Relaxed structures from a DFT study of gaseous ZrCl2(OH)2; name: dichlorodihydroxozirconium

They can include metastable forms and fragments. An ion may have rearranged or come apart. Learned potentials proposed many of the starting structures.

The neutral form of ZrCl2(OH)2 (2 Cl, 2 H, 2 O and 1 Zr atoms, singlet), relaxed in ωB97X-D3(BJ):
7
pbc="F F F"
Zr 0.294 0.213 -0.201
Cl 2.577 -0.363 -0.258
Cl -0.079 2.176 -1.449
O -0.221 0.518 1.6
H -0.562 0.576 2.488
O -0.721 -1.201 -0.956
H -1.289 -1.919 -1.223

The cation of ZrCl2(OH)2 (2 Cl, 2 H, 2 O and 1 Zr atoms, charge +1, doublet), relaxed in ωB97X-D3(BJ):
7
pbc="F F F"
Zr 0.11 0.081 -0.076
Cl 2.455 0.211 -0.726
Cl 0.667 2.058 -1.389
O -0.261 0.371 1.728
H -0.556 0.415 2.642
O -0.91 -1.223 -0.935
H -1.504 -1.912 -1.244

The anion of ZrCl2(OH)2 (2 Cl, 2 H, 2 O and 1 Zr atoms, charge -1, doublet), relaxed in ωB97X-D3(BJ):
7
pbc="F F F"
Zr -0.006 -0.13 -0.14
Cl -0.384 -2.589 0.005
Cl 0.224 -0.242 -2.618
O 1.047 -0.039 1.553
H 1.645 -0.683 1.931
O -0.917 1.64 -0.107
H -1.61 2.043 -0.625
